Relaxed point defects in ZrSiTe4 (Cmc21)

Each is one defect in a periodic cell, named by the atoms that it adds and removes. Nearby atoms may have rearranged, and its site needn't be the most stable one. Unless it was free, the lattice is the bulk crystal's, which may come from another functional.

One interstitial Zr atom (Si8Te32Zr9, charge -4), loosely relaxed in r2SCAN+rVV10:
49
Lattice="5.9661 8.0476 0 3.9774 0 10.9837 9.9435 -8.0476 0" pbc="T T T"
Zr 9.97 -5.581 0.046
Zr 3.846 2.423 0.042
Zr 11.941 2.341 0.051
Zr 7.913 5.783 0.22
Te 5.942 1.756 1.998
Si 6.045 -3.753 2.097
Si 9.982 -3.724 2.149
Si 13.793 -3.749 2.096
Te 13.927 1.538 2.065
Te 11.927 -5.972 2.207
Te 9.901 1.926 2.171
Si 8.266 3.97 2.233
Te 4.031 -2.023 2.415
Te 11.911 -1.974 2.436
Te 5.987 6.025 2.37
Te 7.978 -2.01 2.469
Te 14.005 -4.377 4.607
Te 11.895 3.628 4.608
Te 9.88 -4.417 4.664
Te 7.894 3.57 4.697
Te 7.994 7.806 4.821
Te 5.908 -0.336 4.854
Te 9.922 -0.248 5.142
Te 13.935 -0.224 5.193
Zr 11.953 -2.464 5.484
Zr 7.849 -2.376 5.546
Zr 16.024 -2.329 5.488
Zr 9.897 5.722 5.569
Te 13.93 -1.763 7.494
Si 9.942 3.742 7.516
Si 13.879 3.69 7.505
Si 11.946 -4.346 7.572
Te 9.972 -1.554 7.556
Si 6.064 3.848 7.591
Te 5.92 -1.902 7.726
Te 7.94 6.145 7.711
Te 13.926 -5.984 7.902
Te 7.919 2.042 7.91
Te 11.928 2.004 7.884
Te 15.949 2.007 7.942
Te 14.04 4.378 10.033
Te 11.899 -3.606 10.097
Te 15.859 -3.539 10.121
Te 9.836 4.276 10.067
Te 13.993 0.297 10.266
Te 5.915 0.365 10.328
Te 17.961 0.288 10.518
Te 9.898 0.216 10.657
Zr 12.004 2.276 10.946

One interstitial Zr atom (Si8Te32Zr9, charge +3, atomic moments summing to 0.6 μB), loosely relaxed in r2SCAN+rVV10:
49
Lattice="5.9661 8.0476 0 3.9774 0 10.9837 9.9435 -8.0476 0" pbc="T T T"
Zr 3.962 2.511 0.04
Te 9.921 1.624 1.949
Si 5.966 -3.692 1.963
Te 1.954 1.606 2.046
Te 5.941 1.592 2.036
Te 13.891 1.617 2.018
Si 7.983 4.399 2.017
Si 9.955 -3.72 2.065
Si 3.988 4.326 2.145
Te 4.006 -1.994 2.407
Te 7.958 -2.031 2.399
Te 11.967 -2.033 2.404
Te 5.983 6.046 2.483
Te 7.899 3.626 4.543
Te 11.986 3.611 4.521
Te 9.954 -4.479 4.562
Te 13.978 -4.518 4.617
Te 9.996 -0.385 4.887
Te 13.911 -0.259 5.124
Te 7.968 7.796 5.133
Te 5.993 -0.263 5.157
Zr 9.957 5.668 5.446
Zr 8.001 -2.466 5.461
Zr 11.989 -2.51 5.465
Zr 15.872 -2.416 5.52
Zr 9.944 2.221 5.913
Te 9.978 -1.743 7.503
Te 13.905 -1.57 7.545
Te 7.955 6.443 7.542
Si 8.119 -4.272 7.58
Si 11.955 -4.341 7.595
Te 6.039 -1.633 7.553
Si 5.865 3.773 7.611
Si 9.966 4.104 7.802
Te 13.924 -6.037 7.916
Te 15.954 2.01 7.865
Te 11.953 2.142 7.945
Te 7.92 2.132 7.963
Te 11.905 -3.538 10.086
Te 15.869 -3.529 10.097
Te 13.884 4.515 10.066
Te 9.894 4.647 10.252
Te 13.881 0.314 10.512
Te 5.975 0.324 10.599
Te 9.926 0.346 10.575
Te 17.883 0.28 10.606
Zr 15.915 2.458 10.915
Zr 13.901 -5.582 10.968
Zr 11.91 2.502 10.975

One interstitial Zr atom (Si8Te32Zr9, charge +1, atomic moments summing to 0.6 μB), loosely relaxed in r2SCAN+rVV10:
49
Lattice="5.9661 8.0476 0 3.9774 0 10.9837 9.9435 -8.0476 0" pbc="T T T"
Zr 3.973 2.484 0.046
Te 9.914 1.758 1.899
Si 5.96 -3.698 1.971
Te 5.942 1.566 2.036
Te 13.877 1.619 2.019
Si 7.968 4.369 2.022
Si 9.954 -3.716 2.068
Te 1.953 1.584 2.052
Si 3.984 4.306 2.147
Te 3.988 -2.015 2.418
Te 7.95 -2.033 2.386
Te 11.978 -2.046 2.404
Te 5.972 6.021 2.499
Te 12.035 3.648 4.54
Te 9.953 -4.46 4.565
Te 13.924 -4.475 4.639
Te 7.881 3.621 4.559
Te 10.007 -0.32 4.705
Te 5.978 -0.237 5.143
Te 13.909 -0.241 5.144
Te 7.959 7.797 5.13
Zr 9.957 5.656 5.447
Zr 8.045 -2.378 5.465
Zr 11.917 -2.444 5.508
Zr 15.861 -2.422 5.539
Zr 9.972 2.17 5.871
Te 6.03 -1.638 7.539
Te 7.972 6.429 7.535
Si 11.951 -4.305 7.612
Si 8.218 -4.162 7.6
Te 9.931 -1.947 7.643
Te 13.895 -1.531 7.565
Si 5.876 3.741 7.608
Si 9.994 4.062 7.77
Te 13.934 -6.045 7.923
Te 15.97 2.041 7.867
Te 7.944 2.115 7.945
Te 11.94 2.125 7.922
Te 11.932 -3.558 10.104
Te 15.891 -3.55 10.097
Te 13.866 4.506 10.094
Te 9.895 4.613 10.235
Te 13.875 0.316 10.515
Te 5.977 0.314 10.589
Te 9.928 0.316 10.559
Te 17.879 0.286 10.604
Zr 15.894 2.481 10.908
Zr 13.91 -5.594 10.979
Zr 11.885 2.494 10.956

One interstitial Zr atom (Si8Te32Zr9, charge -3, atomic moments summing to 0.6 μB), loosely relaxed in r2SCAN+rVV10:
49
Lattice="5.9661 8.0476 0 3.9774 0 10.9837 9.9435 -8.0476 0" pbc="T T T"
Zr 9.984 -5.579 0.033
Zr 3.866 2.409 0.032
Zr 11.936 2.363 0.038
Zr 7.901 5.804 0.262
Te 5.942 1.735 1.997
Si 13.8 -3.771 2.105
Si 6.062 -3.748 2.096
Si 9.977 -3.729 2.143
Te 13.947 1.533 2.07
Te 11.937 -6.013 2.218
Te 9.908 1.905 2.156
Si 8.269 3.967 2.241
Te 4.039 -2.045 2.418
Te 11.915 -1.999 2.443
Te 5.977 6.028 2.401
Te 7.984 -1.998 2.455
Te 13.981 -4.397 4.615
Te 11.905 3.605 4.599
Te 9.885 -4.414 4.655
Te 7.9 3.568 4.703
Te 5.908 -0.342 4.844
Te 7.98 7.81 4.973
Te 9.921 -0.243 5.149
Te 13.937 -0.239 5.191
Zr 11.949 -2.454 5.495
Zr 7.859 -2.378 5.529
Zr 15.974 -2.374 5.497
Zr 9.947 5.675 5.553
Te 13.918 -1.764 7.511
Si 9.954 3.718 7.512
Si 13.879 3.705 7.502
Si 11.939 -4.329 7.581
Te 9.962 -1.554 7.554
Si 6.006 3.793 7.581
Te 7.956 6.348 7.615
Te 5.935 -1.9 7.696
Te 13.929 -5.988 7.878
Te 7.916 2.031 7.906
Te 11.927 2.009 7.887
Te 15.947 2.017 7.942
Te 14.017 4.399 10.024
Te 11.91 -3.594 10.11
Te 15.886 -3.527 10.104
Te 9.834 4.303 10.058
Te 13.984 0.323 10.233
Te 5.919 0.353 10.304
Te 9.901 0.222 10.643
Te 17.942 0.278 10.586
Zr 11.991 2.292 10.944

One interstitial Zr atom (Si8Te32Zr9, charge -5, atomic moments summing to 0.6 μB), loosely relaxed in r2SCAN+rVV10:
49
Lattice="5.9661 8.0476 0 3.9774 0 10.9837 9.9435 -8.0476 0" pbc="T T T"
Zr 12.008 2.309 0.032
Zr 3.855 2.419 0.042
Zr 9.919 -5.643 0.051
Zr 7.926 5.806 0.346
Te 5.938 1.746 1.997
Si 6.19 -3.855 2.124
Si 13.791 -3.744 2.101
Te 11.914 -6.013 2.214
Si 9.976 -3.766 2.158
Te 13.924 1.847 2.195
Te 9.928 1.87 2.155
Si 8.32 3.932 2.257
Te 4.051 -2.08 2.435
Te 11.925 -1.979 2.432
Te 5.954 6.045 2.393
Te 8.006 -2.023 2.453
Te 13.967 -4.392 4.61
Te 11.879 3.618 4.639
Te 9.905 -4.383 4.693
Te 7.878 3.539 4.699
Te 5.89 -0.338 4.803
Te 7.975 7.805 4.927
Te 9.918 -0.227 5.159
Te 13.948 -0.216 5.172
Zr 7.842 -2.369 5.528
Zr 11.966 -2.433 5.496
Zr 15.999 -2.372 5.479
Zr 9.894 5.69 5.539
Te 13.941 -1.739 7.498
Si 13.865 3.726 7.511
Si 9.956 3.758 7.522
Si 11.937 -4.331 7.578
Te 9.959 -1.556 7.56
Si 6.016 3.799 7.582
Te 7.93 6.121 7.635
Te 5.913 -1.921 7.667
Te 13.908 -6.005 7.895
Te 7.926 2.046 7.934
Te 11.924 2.027 7.902
Te 15.932 2.02 7.933
Te 14.024 4.38 10.043
Te 11.898 -3.568 10.094
Te 15.838 -3.572 10.116
Te 9.847 4.32 10.087
Te 13.975 0.321 10.229
Te 5.922 0.337 10.287
Te 17.96 0.327 10.278
Te 9.9 0.223 10.65
Zr 11.987 2.306 10.95

One interstitial Si atom (Si9Te32Zr8, charge +2), loosely relaxed in r2SCAN+rVV10:
49
Lattice="5.9661 8.0476 0 3.9774 0 10.9837 9.9435 -8.0476 0" pbc="T T T"
Zr 3.95 2.489 0.016
Zr 11.966 2.456 0.003
Si 7.953 5.662 0.332
Te 1.939 1.555 1.97
Te 13.901 1.611 2.044
Te 5.943 1.672 2.038
Te 9.921 1.669 2.031
Si 6.037 -3.725 2.085
Si 9.951 -3.705 2.096
Si 13.856 -3.73 2.13
Si 7.955 4.224 2.273
Te 7.986 -2.004 2.415
Te 11.932 -2.007 2.448
Te 4.027 -2.049 2.465
Te 5.944 5.975 2.494
Te 9.965 -4.487 4.576
Te 13.929 -4.503 4.608
Te 11.948 3.561 4.571
Te 7.971 3.49 4.733
Te 5.972 -0.283 5.065
Te 9.959 -0.279 5.117
Te 13.94 -0.299 5.152
Te 7.965 7.739 5.155
Zr 7.983 -2.462 5.45
Zr 11.944 -2.469 5.497
Zr 15.914 -2.486 5.548
Zr 9.967 5.573 5.501
Te 6.008 -1.583 7.477
Te 9.969 -1.59 7.521
Si 9.984 3.682 7.502
Si 13.926 3.676 7.471
Si 11.934 -4.307 7.597
Te 13.935 -1.609 7.566
Si 5.96 3.729 7.628
Te 7.987 6.441 7.558
Te 13.911 -6.011 7.901
Te 7.957 2.028 7.943
Te 11.944 1.992 7.879
Te 15.919 2.026 7.921
Te 8.001 -3.548 9.972
Te 9.875 4.509 9.993
Te 11.892 -3.527 10.09
Te 15.882 -3.533 10.111
Te 5.958 0.384 10.42
Te 9.941 0.336 10.598
Te 13.91 0.324 10.601
Te 17.889 0.291 10.604
Zr 11.933 2.462 10.94
Zr 13.876 -5.548 10.963

One interstitial Si atom (Si9Te32Zr8, charge +4), loosely relaxed in r2SCAN+rVV10:
49
Lattice="5.9661 8.0476 0 3.9774 0 10.9837 9.9435 -8.0476 0" pbc="T T T"
Zr 9.941 -5.569 0.009
Si 9.811 4.005 1.326
Te 9.877 1.41 2.013
Si 10.03 -3.724 2.131
Si 13.827 -3.724 2.115
Te 1.956 1.581 2.051
Te 5.879 1.688 2.083
Te 13.87 1.667 2.066
Si 6.209 -3.645 2.213
Si 7.46 3.984 2.194
Te 5.944 5.977 2.428
Te 8.13 -1.966 2.453
Te 11.937 -1.98 2.482
Te 4.204 -1.886 2.557
Te 9.982 -4.494 4.628
Te 13.941 -4.5 4.597
Te 8.004 3.479 4.624
Te 11.975 3.539 4.613
Te 6.019 -0.271 5.143
Te 13.961 -0.306 5.129
Te 7.981 7.741 5.149
Te 9.973 -0.296 5.188
Zr 8.009 -2.468 5.513
Zr 11.979 -2.476 5.525
Zr 15.948 -2.499 5.507
Zr 9.983 5.565 5.518
Si 13.997 3.496 7.366
Te 5.999 -1.594 7.534
Te 13.997 -1.599 7.545
Te 8.009 6.421 7.547
Si 11.98 -4.33 7.605
Te 10.013 -1.592 7.591
Si 5.971 3.723 7.619
Si 9.942 3.687 7.586
Te 11.924 1.945 7.808
Te 13.935 -6.026 7.942
Te 7.943 2.012 7.916
Te 15.994 1.951 7.902
Te 7.815 -3.391 9.906
Te 11.854 -3.51 10.099
Te 15.841 -3.508 10.106
Te 9.897 4.486 10.074
Te 13.944 0.349 10.418
Te 5.924 0.294 10.595
Te 9.914 0.33 10.598
Te 17.853 0.317 10.64
Zr 11.9 2.427 10.787
Zr 15.95 2.499 10.926
Zr 7.87 2.497 10.958

One interstitial Si atom (Si9Te32Zr8, charge -2), relaxed in r2SCAN+rVV10:
49
Lattice="5.9661 8.0476 0 3.9774 0 10.9837 9.9435 -8.0476 0" pbc="T T T"
Si 2.052 -0.303 2.013
Te 13.967 1.536 2.025
Te 9.923 1.562 2.014
Te 5.898 1.692 1.988
Si 6.104 -3.848 2.053
Si 9.905 -3.691 2.104
Si 13.847 -3.736 2.056
Si 7.947 4.198 2.085
Te 11.926 -5.809 2.201
Te 4.042 -2.167 2.425
Te 7.924 -2.018 2.436
Te 11.926 -2.01 2.461
Te 5.979 5.968 2.461
Te 11.948 3.498 4.544
Te 9.875 -4.394 4.632
Te 13.981 -4.403 4.615
Te 7.958 3.513 4.595
Te 5.916 -0.365 4.784
Te 8.014 7.652 4.905
Te 13.942 -0.272 5.137
Te 9.931 -0.274 5.174
Zr 11.936 -2.47 5.523
Zr 7.838 -2.409 5.507
Zr 15.981 -2.448 5.504
Zr 9.997 5.581 5.475
Te 13.959 -1.597 7.538
Si 11.967 -4.387 7.592
Te 5.915 -2.031 7.624
Te 9.922 -1.609 7.565
Si 6.029 3.716 7.58
Si 9.986 3.744 7.602
Si 13.841 3.747 7.582
Te 7.981 6.343 7.568
Te 13.974 -6.068 7.86
Te 7.912 1.973 7.903
Te 11.922 1.998 7.887
Te 15.946 2.01 7.878
Te 11.953 -3.6 10.09
Te 15.91 -3.535 10.079
Te 9.897 4.423 10.103
Te 13.908 4.409 10.103
Te 5.966 0.122 10.462
Te 17.927 0.282 10.511
Te 9.902 0.232 10.615
Te 13.918 0.251 10.574
Zr 11.873 2.415 10.944
Zr 15.948 2.399 10.936
Zr 13.983 -5.622 10.972
Zr 7.875 2.422 10.963

One interstitial Si atom (Si9Te32Zr8, charge -4), relaxed in r2SCAN+rVV10:
49
Lattice="5.9661 8.0476 0 3.9774 0 10.9837 9.9435 -8.0476 0" pbc="T T T"
Zr 12.042 2.271 0.033
Zr 3.871 2.375 0.039
Zr 7.968 2.373 0.01
Zr 9.889 -5.662 0.065
Te 9.913 1.524 2.048
Si 13.747 -3.777 2.106
Te 5.883 1.538 2.075
Si 7.959 4.184 2.13
Te 11.868 -5.81 2.229
Si 6.359 -4.034 2.203
Si 9.893 -3.677 2.181
Si 2.048 -0.373 2.233
Te 13.96 1.972 2.231
Te 4.008 -2.18 2.455
Te 7.923 -1.993 2.519
Te 11.938 -1.96 2.478
Te 5.954 5.937 2.48
Te 13.967 -4.445 4.628
Te 7.899 3.485 4.619
Te 9.949 -4.367 4.719
Te 11.875 3.547 4.714
Te 13.977 -0.286 4.892
Te 7.955 7.688 4.956
Te 5.909 -0.314 5.189
Te 9.934 -0.248 5.218
Zr 12.041 -2.376 5.548
Zr 15.866 -2.391 5.537
Zr 9.86 5.529 5.517
Zr 7.924 -2.466 5.573
Te 5.896 -1.737 7.561
Te 9.964 -1.603 7.601
Si 13.945 3.634 7.615
Si 9.879 3.661 7.607
Si 5.922 3.78 7.625
Te 7.911 6.16 7.615
Si 12.045 -4.277 7.652
Te 13.923 -1.985 7.726
Te 13.929 -6.053 7.947
Te 7.899 1.977 7.944
Te 11.941 1.955 7.931
Te 15.939 1.972 7.931
Te 9.898 4.368 10.132
Te 13.926 4.378 10.117
Te 11.901 -3.623 10.175
Te 15.895 -3.625 10.155
Te 17.946 0.226 10.419
Te 13.931 0.234 10.48
Te 5.945 0.075 10.647
Te 9.926 0.231 10.625

One interstitial Si atom (Si9Te32Zr8, charge +1, atomic moments summing to 0.5 μB), loosely relaxed in r2SCAN+rVV10:
49
Lattice="5.9661 8.0476 0 3.9774 0 10.9837 9.9435 -8.0476 0" pbc="T T T"
Zr 3.936 2.46 0.034
Zr 11.964 2.463 0.002
Si 7.929 5.69 0.291
Te 1.93 1.506 1.973
Te 13.898 1.604 2.046
Te 9.92 1.661 2.033
Si 13.867 -3.766 2.149
Si 6.025 -3.72 2.079
Si 9.964 -3.731 2.106
Te 5.962 1.612 2.07
Si 7.953 4.234 2.249
Te 7.994 -2.017 2.407
Te 4.011 -2.046 2.456
Te 11.947 -2.035 2.451
Te 5.943 5.964 2.495
Te 9.965 -4.495 4.59
Te 13.938 -4.508 4.633
Te 11.946 3.572 4.564
Te 7.979 3.509 4.752
Te 5.978 -0.278 5.048
Te 9.971 -0.281 5.1
Te 13.937 -0.301 5.149
Te 7.961 7.763 5.14
Zr 7.98 -2.451 5.448
Zr 11.944 -2.475 5.499
Zr 9.964 5.594 5.5
Zr 15.925 -2.481 5.555
Te 6 -1.616 7.484
Te 9.965 -1.577 7.515
Si 9.968 3.709 7.5
Si 13.921 3.695 7.474
Si 11.93 -4.302 7.601
Te 13.934 -1.604 7.57
Si 5.972 3.736 7.636
Te 7.989 6.452 7.559
Te 13.912 -6 7.896
Te 7.963 2.037 7.933
Te 11.933 2.018 7.892
Te 15.91 2.033 7.919
Te 8.004 -3.538 9.972
Te 9.842 4.503 10.004
Te 11.904 -3.536 10.096
Te 15.89 -3.528 10.119
Te 5.973 0.392 10.314
Te 9.945 0.328 10.615
Te 13.9 0.337 10.606
Te 17.897 0.289 10.61
Zr 13.911 -5.565 10.967
Zr 11.915 2.503 10.965

One interstitial Si atom (Si9Te32Zr8, charge -3, atomic moments summing to 0.6 μB), relaxed in r2SCAN+rVV10:
49
Lattice="5.9661 8.0476 0 3.9774 0 10.9837 9.9435 -8.0476 0" pbc="T T T"
Zr 3.878 2.382 0.044
Zr 7.97 2.376 0.01
Zr 9.908 -5.636 0.06
Te 9.916 1.535 2.035
Si 6.212 -3.968 2.137
Si 13.772 -3.773 2.113
Te 5.89 1.532 2.084
Te 13.927 1.885 2.144
Te 11.877 -5.813 2.245
Si 9.907 -3.688 2.168
Si 2.026 -0.358 2.185
Si 7.958 4.164 2.155
Te 4.025 -2.197 2.475
Te 7.923 -2.034 2.484
Te 11.935 -1.976 2.476
Te 5.954 5.93 2.509
Te 13.976 -4.441 4.642
Te 9.949 -4.387 4.704
Te 7.902 3.472 4.651
Te 11.918 3.525 4.665
Te 13.979 -0.303 4.883
Te 7.979 7.652 4.969
Te 5.921 -0.336 5.206
Te 9.934 -0.263 5.204
Zr 9.875 5.496 5.529
Zr 7.941 -2.483 5.551
Zr 12.04 -2.379 5.555
Zr 15.866 -2.388 5.569
Te 5.912 -1.752 7.548
Si 12.031 -4.281 7.65
Te 9.951 -1.601 7.597
Si 9.894 3.653 7.635
Si 13.947 3.652 7.614
Te 7.935 6.247 7.64
Te 13.913 -1.971 7.741
Si 5.928 3.78 7.65
Te 13.929 -6.05 7.945
Te 11.943 1.967 7.928
Te 15.933 1.974 7.916
Te 7.902 1.982 7.957
Te 9.897 4.386 10.147
Te 13.906 4.41 10.116
Te 11.914 -3.612 10.165
Te 15.897 -3.601 10.168
Te 13.942 0.242 10.479
Te 17.935 0.215 10.544
Te 5.946 0.082 10.611
Te 9.934 0.233 10.634
Zr 15.97 2.327 10.98

One interstitial Te atom (Si8Te33Zr8, charge +2), loosely relaxed in r2SCAN+rVV10:
49
Lattice="5.9661 8.0476 0 3.9774 0 10.9837 9.9435 -8.0476 0" pbc="T T T"
Zr 11.905 2.389 0.026
Te 8.188 6.607 1.314
Te 11.898 -6.151 1.99
Te 5.781 1.64 1.97
Te 9.799 1.581 2.037
Si 7.54 4.117 1.982
Si 6.089 -3.861 2.135
Si 13.54 -3.876 2.102
Te 13.943 1.55 2.059
Si 9.962 -3.748 2.188
Te 7.974 -2.075 2.488
Te 11.847 -1.99 2.507
Te 5.647 5.853 2.515
Te 4.656 -1.742 2.657
Te 8.045 3.679 4.478
Te 13.959 -4.481 4.61
Te 11.974 3.504 4.632
Te 10.009 -4.522 4.667
Te 8.009 7.768 5.083
Te 9.96 -0.306 5.211
Te 13.93 -0.26 5.165
Te 6.068 -0.277 5.339
Zr 8.04 -2.537 5.541
Zr 11.969 -2.477 5.545
Zr 15.948 -2.416 5.494
Zr 10.056 5.601 5.507
Te 8.061 6.498 7.506
Te 6.073 -1.781 7.624
Te 10.003 -1.643 7.611
Te 13.99 -1.595 7.561
Si 10.034 3.704 7.553
Si 13.975 3.653 7.609
Si 6.02 3.785 7.568
Si 11.913 -4.306 7.68
Te 13.971 -5.969 7.847
Te 7.972 2.08 7.806
Te 11.96 1.962 7.859
Te 15.959 1.981 7.953
Te 5.836 0.587 10.044
Te 15.849 -3.435 10.058
Te 13.865 4.379 10.101
Te 9.914 4.486 10.053
Te 11.826 -3.53 10.151
Te 9.825 0.297 10.52
Te 13.883 0.225 10.623
Te 17.91 0.299 10.595
Zr 13.889 -5.481 10.947
Zr 11.85 2.374 10.902
Zr 7.847 2.524 10.852

One interstitial Te atom (Si8Te33Zr8, charge +4), loosely relaxed in r2SCAN+rVV10:
49
Lattice="5.9661 8.0476 0 3.9774 0 10.9837 9.9435 -8.0476 0" pbc="T T T"
Zr 12 2.444 0.032
Te 8.308 5.628 0.741
Te 1.911 1.539 1.952
Te 9.843 1.69 1.993
Si 13.668 -3.801 2.107
Si 6.149 -3.681 2.071
Si 9.954 -3.709 2.107
Te 5.763 1.55 2.084
Te 13.915 1.599 2.072
Te 8.062 -1.97 2.401
Si 7.312 3.781 2.354
Te 11.893 -1.993 2.452
Te 5.773 5.877 2.537
Te 4.412 -1.764 2.592
Te 11.958 3.61 4.55
Te 9.969 -4.485 4.593
Te 13.909 -4.515 4.599
Te 8.019 3.487 4.724
Te 9.982 -0.245 5.117
Te 7.94 7.756 5.128
Te 13.941 -0.281 5.157
Te 6.015 -0.202 5.197
Zr 8.011 -2.427 5.437
Zr 11.937 -2.454 5.503
Zr 15.902 -2.481 5.549
Zr 9.963 5.612 5.489
Si 13.931 3.632 7.332
Te 6.007 -1.662 7.504
Te 9.968 -1.544 7.53
Si 9.972 3.674 7.485
Te 7.99 6.463 7.537
Si 11.926 -4.288 7.605
Te 13.932 -1.607 7.559
Si 5.94 3.737 7.625
Te 11.95 1.977 7.783
Te 13.894 -5.999 7.892
Te 7.936 2.029 7.871
Te 15.915 2.031 7.941
Te 8.187 -3.605 9.878
Te 9.89 4.483 9.972
Te 11.91 -3.512 10.097
Te 15.885 -3.507 10.103
Te 5.946 0.453 10.36
Te 10.001 0.404 10.527
Te 13.94 0.329 10.576
Te 17.908 0.286 10.618
Zr 11.994 2.501 10.817
Zr 7.889 2.499 10.935
Zr 13.868 -5.53 10.962

One interstitial Te atom (Si8Te33Zr8, charge -2), loosely relaxed in r2SCAN+rVV10:
49
Lattice="5.9661 8.0476 0 3.9774 0 10.9837 9.9435 -8.0476 0" pbc="T T T"
Zr 9.945 -5.604 0.003
Zr 3.982 2.488 0.03
Zr 7.922 2.481 0.018
Si 6.079 -3.754 2.039
Te 5.913 1.549 2.013
Te 13.886 1.52 1.988
Te 9.917 1.693 1.994
Si 9.982 -3.711 2.096
Si 13.925 -3.713 2.139
Te 1.967 1.584 2.063
Si 7.868 4.307 2.124
Te 8.03 -1.989 2.392
Te 11.955 -1.998 2.453
Te 5.928 6.078 2.496
Te 3.997 -2.201 2.618
Te 12.759 3.361 4.376
Te 10.086 -4.501 4.585
Te 13.814 -4.42 4.642
Te 7.329 3.462 4.554
Te 9.998 -0.415 4.724
Te 10.075 2.865 4.933
Te 5.961 -0.35 5.127
Te 7.935 7.8 5.149
Te 13.887 -0.191 5.241
Zr 8.145 -2.371 5.504
Zr 11.881 -2.389 5.541
Zr 15.81 -2.353 5.564
Zr 9.878 5.622 5.626
Si 11.89 -4.265 7.626
Te 6.034 -1.614 7.555
Te 13.846 -1.586 7.603
Si 5.921 3.784 7.637
Te 7.893 6.502 7.587
Si 8.084 -4.176 7.665
Te 9.95 -1.921 7.702
Si 9.918 3.802 7.711
Te 13.965 -5.996 7.92
Te 15.906 2.073 7.905
Te 7.938 2.106 7.958
Te 11.883 2.133 7.973
Te 11.928 -3.587 10.126
Te 15.864 -3.521 10.143
Te 13.895 4.528 10.176
Te 9.889 4.57 10.215
Te 9.938 0.364 10.44
Te 13.88 0.34 10.489
Te 17.91 0.28 10.484
Te 5.986 0.3 10.605
Zr 15.882 2.435 10.964

One interstitial Te atom (Si8Te33Zr8, charge -4), relaxed in r2SCAN+rVV10:
49
Lattice="5.9661 8.0476 0 3.9774 0 10.9837 9.9435 -8.0476 0" pbc="T T T"
Zr 10.028 -5.705 0.011
Zr 3.918 2.358 0.033
Zr 7.899 2.455 0
Si 6.099 -3.774 2.025
Te 5.908 1.487 2.01
Te 13.902 1.466 1.98
Te 9.914 1.657 1.966
Si 10.044 -3.829 2.12
Si 3.946 4.218 2.144
Si 7.847 4.292 2.096
Te 11.933 -6.207 2.197
Te 8.036 -2.027 2.383
Te 11.964 -2.072 2.461
Te 5.932 6.057 2.464
Te 4.001 -2.227 2.579
Te 12.782 3.32 4.354
Te 7.332 3.434 4.523
Te 10.067 -4.508 4.629
Te 13.824 -4.417 4.673
Te 9.999 -0.436 4.704
Te 10.093 2.847 4.909
Te 5.991 -0.35 5.136
Te 7.941 7.794 5.065
Te 13.899 -0.203 5.233
Zr 8.113 -2.379 5.497
Zr 15.836 -2.362 5.539
Zr 11.877 -2.4 5.552
Zr 9.888 5.61 5.57
Te 5.971 -1.86 7.501
Te 7.915 6.51 7.542
Si 11.915 -4.287 7.61
Si 8.091 -4.202 7.633
Te 13.869 -1.612 7.595
Si 5.928 3.768 7.629
Te 9.927 -1.926 7.71
Si 9.893 3.771 7.661
Te 13.955 -6.011 7.904
Te 15.925 2.053 7.901
Te 7.916 2.055 7.952
Te 11.884 2.119 7.952
Te 11.954 -3.648 10.127
Te 15.864 -3.534 10.127
Te 5.997 0.337 10.198
Te 9.856 4.485 10.199
Te 13.897 4.479 10.162
Te 9.949 0.303 10.413
Te 17.914 0.248 10.455
Te 13.882 0.315 10.46
Zr 15.897 2.406 10.955

One interstitial Te atom (Si8Te33Zr8, charge +1, atomic moments summing to 0.6 μB), loosely relaxed in r2SCAN+rVV10:
49
Lattice="5.9661 8.0476 0 3.9774 0 10.9837 9.9435 -8.0476 0" pbc="T T T"
Zr 11.911 2.402 0.019
Te 2.229 -1.379 1.347
Te 5.803 1.648 1.971
Te 9.804 1.599 2.032
Si 7.562 4.179 1.962
Te 11.901 -6.133 2.051
Si 13.542 -3.902 2.12
Si 6.112 -3.846 2.125
Te 13.929 1.539 2.055
Si 9.967 -3.757 2.18
Te 7.999 -2.07 2.486
Te 11.852 -2.007 2.497
Te 5.631 5.862 2.5
Te 4.664 -1.761 2.661
Te 8.045 3.684 4.461
Te 13.967 -4.476 4.634
Te 11.995 3.498 4.619
Te 10.005 -4.519 4.668
Te 8.014 7.766 5.09
Te 9.967 -0.301 5.192
Te 13.936 -0.26 5.172
Te 6.072 -0.274 5.365
Zr 8.019 -2.528 5.541
Zr 11.954 -2.473 5.544
Zr 15.938 -2.423 5.492
Zr 10.058 5.592 5.501
Si 10.012 3.7 7.54
Te 8.058 6.483 7.505
Te 6.064 -1.85 7.607
Te 9.989 -1.622 7.6
Te 13.981 -1.597 7.568
Si 13.979 3.652 7.604
Si 6.007 3.783 7.572
Si 11.912 -4.299 7.666
Te 7.967 2.074 7.801
Te 13.945 -5.963 7.873
Te 11.955 1.971 7.862
Te 15.959 1.975 7.948
Te 5.849 0.566 10.001
Te 11.839 -3.537 10.149
Te 15.849 -3.444 10.062
Te 13.869 4.394 10.102
Te 9.885 4.471 10.05
Te 9.834 0.294 10.532
Te 13.883 0.243 10.617
Te 17.905 0.304 10.58
Zr 11.845 2.393 10.904
Zr 7.83 2.489 10.87
Zr 13.904 -5.519 10.968
